Relaxed structures: Fm-3m PbTe(100) on Pm-3m PbTiO3(100)

4 cells of PbTe(100) on 5 of PbTiO3(100), with [01-1] along [012]; the film is strained by −4.5% and −4.5% in the plane and −0.1% along its normal. The learned potential PET-MAD placed the film on the substrate, for up to three pairs of terminations. DFT then relaxed up to 6 Å on each side of the interface, with the rest of the substrate held and the rest of the film rigid, and the same atoms of each slab alone.

The interface (75 O, 53 Pb, 28 Te and 25 Ti atoms), relaxed in r2SCAN+rVV10:
181
Lattice="3.9296 7.8592 0 -7.8592 3.9296 0 0 0 53.76" pbc="T T F"
O -2.101 1.958 6.702
Pb -7.421 3.977 6.716
Pb -3.491 3.977 6.716
Pb 0.438 3.977 6.716
O -6.03 5.888 6.702
O -2.101 5.888 6.702
O 1.829 5.888 6.702
Pb -3.491 7.907 6.716
Pb 0.438 7.907 6.716
O -2.101 9.817 6.702
O -0.039 1.934 8.623
Ti -1.837 1.986 8.576
O -6.017 3.921 8.585
O -2.087 3.921 8.585
O 1.842 3.921 8.585
Ti -5.766 5.916 8.576
O -3.969 5.864 8.623
Ti -1.837 5.916 8.576
O -0.039 5.864 8.623
Ti 2.093 5.916 8.576
O -2.087 7.851 8.585
O 1.842 7.851 8.585
O -3.969 9.793 8.623
Ti -1.837 9.846 8.576
O -0.039 9.793 8.623
O -2.051 1.951 10.598
Pb -7.649 3.962 10.631
Pb -3.72 3.962 10.631
Pb 0.21 3.962 10.631
O -5.981 5.88 10.598
O -2.051 5.88 10.598
O 1.879 5.88 10.598
Pb -3.72 7.891 10.631
Pb 0.21 7.891 10.631
O -2.051 9.81 10.598
O -3.93 1.965 12.559
Ti -1.965 1.965 12.559
O 0 1.965 12.559
O -5.894 3.93 12.559
O -1.965 3.93 12.559
O 1.965 3.93 12.559
Ti -5.894 5.894 12.559
O -3.93 5.894 12.559
Ti -1.965 5.894 12.559
O 0 5.894 12.559
Ti 1.965 5.894 12.559
O -1.965 7.859 12.559
O 1.965 7.859 12.559
O -3.93 9.824 12.559
Ti -1.965 9.824 12.559
Pb 0 0 14.524
O -1.965 1.965 14.524
Pb -3.93 3.93 14.524
Pb 0 3.93 14.524
O -5.894 5.894 14.524
O -1.965 5.894 14.524
O 1.965 5.894 14.524
Pb -3.93 7.859 14.524
Pb 0 7.859 14.524
O -1.965 9.824 14.524
O -3.93 1.965 16.488
Ti -1.965 1.965 16.488
O 0 1.965 16.488
O -5.894 3.93 16.488
O -1.965 3.93 16.488
O 1.965 3.93 16.488
Ti -5.894 5.894 16.488
O -3.93 5.894 16.488
Ti -1.965 5.894 16.488
O 0 5.894 16.488
Ti 1.965 5.894 16.488
O -1.965 7.859 16.488
O 1.965 7.859 16.488
O -3.93 9.824 16.488
Ti -1.965 9.824 16.488
Pb 0 0 18.453
O -1.965 1.965 18.453
Pb -3.93 3.93 18.453
Pb 0 3.93 18.453
O -5.894 5.894 18.453
O -1.965 5.894 18.453
O 1.965 5.894 18.453
Pb -3.93 7.859 18.453
Pb 0 7.859 18.453
O -1.965 9.824 18.453
O 0.027 1.931 20.403
Ti -2.033 2.012 20.395
O -5.835 3.89 20.418
O -1.911 3.889 20.393
O -3.892 5.828 20.394
O 0.04 5.829 20.434
Ti -5.968 5.969 20.365
Ti -2.025 5.97 20.378
Ti 1.916 5.959 20.394
O -5.856 7.83 20.37
O -1.925 7.819 20.405
O 2.008 7.83 20.422
O -3.892 9.776 20.387
O 0.034 9.794 20.401
Ti -2.033 9.879 20.397
Pb -4.047 4.025 22.348
O -5.831 5.89 22.332
Pb -0.102 4.028 22.367
O -1.958 5.754 22.4
O 2.073 5.789 22.398
O -1.91 9.764 22.425
O -1.938 2.001 22.451
Pb -0.158 0.082 22.596
Pb -3.974 7.998 22.565
Pb -0.072 7.972 22.627
Ti -5.953 5.98 24.149
O -5.852 3.937 24.233
O 0.021 5.832 24.25
Ti -2.106 5.917 24.235
O 0.055 1.925 24.275
Ti -1.978 2.09 24.331
O -3.922 5.836 24.275
Ti 1.833 5.887 24.257
O 1.991 7.743 24.299
O -5.805 7.809 24.328
Ti -2.012 9.987 24.289
O -1.863 7.769 24.358
O 0.075 9.689 24.443
O -3.828 9.778 24.473
O -1.943 3.895 24.6
Pb -0.215 8.011 26.56
Te -1.25 1.118 27.316
Te -5.132 2.976 27.369
Te 0.78 5.075 27.389
Pb -6.104 6.057 27.398
Te -3.09 6.991 27.431
Pb -2.171 4.041 27.506
Pb -4.122 9.923 27.477
Te -6.109 5.982 30.411
Pb -1.246 1.084 30.552
Pb -5.118 2.988 30.568
Te -2.181 4.03 30.64
Pb 0.767 5.046 30.56
Pb -3.119 6.987 30.562
Te -0.21 7.949 30.608
Te -4.146 9.93 30.612
Te -1.192 1.07 33.85
Te -5.121 3.034 33.85
Pb -2.174 4.017 33.85
Te 0.773 4.999 33.85
Pb -6.104 5.982 33.85
Te -3.156 6.964 33.85
Pb -0.209 7.946 33.85
Pb -4.139 9.911 33.85
Pb -1.192 1.07 37.1
Pb -5.121 3.034 37.1
Te -2.174 4.017 37.1
Pb 0.773 4.999 37.1
Te -6.104 5.982 37.1
Pb -3.156 6.964 37.1
Te -0.209 7.946 37.1
Te -4.139 9.911 37.1
Te -1.192 1.07 40.35
Te -5.121 3.034 40.35
Pb -2.174 4.017 40.35
Te 0.773 4.999 40.35
Pb -6.104 5.982 40.35
Te -3.156 6.964 40.35
Pb -0.209 7.946 40.35
Pb -4.139 9.911 40.35
Te -2.175 4.01 43.571
Te -6.105 5.974 43.571
Te -0.21 7.939 43.571
Te -4.14 9.904 43.571
Pb -1.192 1.065 43.823
Pb -5.122 3.03 43.823
Pb 0.772 4.995 43.823
Pb -3.157 6.96 43.823
Pb -2.178 4.023 46.675
Pb -6.107 5.987 46.675
Pb -0.213 7.952 46.675
Pb -4.143 9.917 46.675
Te -1.196 1.068 47.002
Te -5.125 3.033 47.002
Te 0.769 4.998 47.002
Te -3.161 6.963 47.002

The strained slab of Fm-3m PbTe(100) alone (28 Pb and 28 Te atoms), relaxed in r2SCAN+rVV10:
56
Lattice="3.9296 7.8592 0 -7.8592 3.9296 0 0 0 33.6" pbc="T T F"
Te -1.188 1.044 6.903
Te -5.117 3.009 6.903
Te 0.777 4.974 6.903
Te -3.153 6.939 6.903
Pb -2.17 3.99 7.247
Pb -6.1 5.955 7.247
Pb -0.206 7.92 7.247
Pb -4.135 9.884 7.247
Pb -1.187 1.045 10.098
Pb -5.116 3.01 10.098
Pb 0.778 4.975 10.098
Pb -3.151 6.939 10.098
Te -2.169 3.993 10.325
Te -6.099 5.958 10.325
Te -0.204 7.923 10.325
Te -4.134 9.888 10.325
Te -1.18 1.046 13.545
Te -5.109 3.01 13.545
Pb -2.162 3.993 13.545
Te 0.785 4.975 13.545
Pb -6.092 5.957 13.545
Te -3.144 6.94 13.545
Pb -0.197 7.922 13.545
Pb -4.127 9.887 13.545
Pb -1.18 1.046 16.795
Pb -5.109 3.01 16.795
Te -2.162 3.993 16.795
Pb 0.785 4.975 16.795
Te -6.092 5.957 16.795
Pb -3.144 6.94 16.795
Te -0.197 7.922 16.795
Te -4.127 9.887 16.795
Te -1.18 1.046 20.045
Te -5.109 3.01 20.045
Pb -2.162 3.993 20.045
Te 0.785 4.975 20.045
Pb -6.092 5.957 20.045
Te -3.144 6.94 20.045
Pb -0.197 7.922 20.045
Pb -4.127 9.887 20.045
Te -2.163 3.986 23.266
Te -6.093 5.95 23.266
Te -0.198 7.915 23.266
Te -4.128 9.88 23.266
Pb -1.18 1.041 23.518
Pb -5.11 3.006 23.518
Pb 0.785 4.971 23.518
Pb -3.145 6.936 23.518
Pb -2.166 3.999 26.37
Pb -6.095 5.963 26.37
Pb -0.201 7.928 26.37
Pb -4.131 9.893 26.37
Te -1.184 1.044 26.697
Te -5.113 3.009 26.697
Te 0.781 4.974 26.697
Te -3.149 6.939 26.697

The interface (75 O, 53 Pb, 28 Te and 25 Ti atoms), relaxed in r2SCAN+rVV10:
181
Lattice="3.9296 7.8592 0 -7.8592 3.9296 0 0 0 53.76" pbc="T T F"
O -3.872 2.022 6.569
O 0.057 2.022 6.569
O -5.832 3.98 6.574
O -1.902 3.98 6.574
O -3.872 5.951 6.569
O 0.057 5.951 6.569
O -5.832 7.91 6.574
O -1.902 7.91 6.574
O 2.028 7.91 6.574
O -3.872 9.881 6.569
Ti -2.044 1.895 6.713
Ti -5.974 5.824 6.713
Ti -2.044 5.824 6.713
Ti 1.885 5.824 6.713
Ti -2.044 9.754 6.713
Pb -4.052 3.829 8.405
Pb -0.123 3.829 8.405
Pb -4.052 7.758 8.405
Pb -0.123 7.758 8.405
Pb 3.807 7.758 8.405
O -1.912 2.011 8.538
O -5.841 5.941 8.538
O -1.912 5.941 8.538
O 2.018 5.941 8.538
O -1.912 9.871 8.538
O -3.887 2.012 10.536
O 0.042 2.012 10.536
O -5.838 3.965 10.538
O -1.908 3.965 10.538
O -3.887 5.941 10.536
O 0.043 5.941 10.536
O -5.838 7.894 10.538
O -1.908 7.894 10.538
O 2.021 7.894 10.538
O -3.887 9.871 10.536
Ti -2.035 1.903 10.558
Ti -5.965 5.833 10.558
Ti -2.035 5.833 10.558
Ti 1.895 5.833 10.558
Ti -2.035 9.762 10.558
Pb 0 0 12.479
O -1.965 1.965 12.479
Pb -3.93 3.93 12.479
Pb 0 3.93 12.479
O -5.894 5.894 12.479
O -1.965 5.894 12.479
O 1.965 5.894 12.479
Pb -3.93 7.859 12.479
Pb 0 7.859 12.479
O -1.965 9.824 12.479
O -3.93 1.965 14.443
Ti -1.965 1.965 14.443
O 0 1.965 14.443
O -5.894 3.93 14.443
O -1.965 3.93 14.443
O 1.965 3.93 14.443
Ti -5.894 5.894 14.443
O -3.93 5.894 14.443
Ti -1.965 5.894 14.443
O 0 5.894 14.443
Ti 1.965 5.894 14.443
O -1.965 7.859 14.443
O 1.965 7.859 14.443
O -3.93 9.824 14.443
Ti -1.965 9.824 14.443
Pb 0 0 16.408
O -1.965 1.965 16.408
Pb -3.93 3.93 16.408
Pb 0 3.93 16.408
O -5.894 5.894 16.408
O -1.965 5.894 16.408
O 1.965 5.894 16.408
Pb -3.93 7.859 16.408
Pb 0 7.859 16.408
O -1.965 9.824 16.408
O -3.93 1.965 18.373
Ti -1.965 1.965 18.373
O 0 1.965 18.373
O -5.894 3.93 18.373
O -1.965 3.93 18.373
O 1.965 3.93 18.373
Ti -5.894 5.894 18.373
O -3.93 5.894 18.373
Ti -1.965 5.894 18.373
O 0 5.894 18.373
Ti 1.965 5.894 18.373
O -1.965 7.859 18.373
O 1.965 7.859 18.373
O -3.93 9.824 18.373
Ti -1.965 9.824 18.373
O -2.002 1.9 20.32
Pb -7.735 4.061 20.307
Pb -3.821 4.061 20.292
Pb 0.122 4.088 20.302
O -2.037 5.836 20.33
O 1.907 5.818 20.321
Pb -3.799 8.016 20.299
Pb 0.135 8 20.313
O -2.026 9.773 20.329
O -5.941 5.84 20.363
Ti -1.882 2.053 22.329
O -2.054 3.886 22.288
O -0.055 5.778 22.3
Ti -1.914 5.973 22.329
O -2.071 7.815 22.331
O 1.846 7.825 22.274
O -0.026 9.725 22.307
O -3.955 9.756 22.327
O -0.01 1.829 22.363
O -5.953 3.907 22.362
O 1.878 3.896 22.357
O -3.973 5.797 22.359
Ti -5.827 6.009 22.351
Ti 2.06 5.97 22.357
Ti -1.889 9.933 22.368
Pb 0.157 0.315 24.218
O -2.032 1.853 24.195
Pb -3.736 4.119 24.164
O -2.01 5.754 24.234
O 1.817 5.907 24.197
Pb -3.576 8.098 24.228
Pb 0.283 8.112 24.173
O -2.01 9.712 24.226
Pb 0.098 4.394 24.259
O -5.946 5.764 24.344
Pb -5.754 6.453 26.645
Te -0.753 1.738 27.512
Te -4.761 3.713 27.559
Te 1.16 5.592 27.561
Te -2.81 7.599 27.592
Pb -1.797 4.685 27.715
Pb 0.153 8.534 27.734
Pb -3.783 10.526 27.723
Pb -0.746 1.746 30.7
Pb 1.157 5.618 30.718
Pb -4.756 3.741 30.752
Te -1.795 4.675 30.778
Te -5.709 6.651 30.823
Pb -2.8 7.615 30.766
Te 0.188 8.616 30.792
Te -3.759 10.572 30.776
Te -0.811 1.745 34.045
Te -4.74 3.71 34.045
Pb -1.793 4.692 34.045
Te 1.154 5.675 34.045
Pb -5.723 6.657 34.045
Te -2.776 7.639 34.045
Pb 0.172 8.622 34.045
Pb -3.758 10.587 34.045
Pb -0.811 1.745 37.295
Pb -4.74 3.71 37.295
Te -1.793 4.692 37.295
Pb 1.154 5.675 37.295
Te -5.723 6.657 37.295
Pb -2.776 7.639 37.295
Te 0.172 8.622 37.295
Te -3.758 10.587 37.295
Te -0.811 1.745 40.546
Te -4.74 3.71 40.546
Pb -1.793 4.692 40.546
Te 1.154 5.675 40.546
Pb -5.723 6.657 40.546
Te -2.776 7.639 40.546
Pb 0.172 8.622 40.546
Pb -3.758 10.587 40.546
Te -1.794 4.685 43.767
Te -5.724 6.65 43.767
Te 0.171 8.615 43.767
Te -3.759 10.579 43.767
Pb -0.811 1.741 44.018
Pb -4.741 3.706 44.018
Pb 1.153 5.67 44.018
Pb -2.776 7.635 44.018
Pb -1.797 4.698 46.87
Pb -5.727 6.663 46.87
Pb 0.168 8.628 46.87
Pb -3.762 10.593 46.87
Te -0.815 1.744 47.198
Te -4.745 3.709 47.198
Te 1.15 5.673 47.198
Te -2.78 7.638 47.198
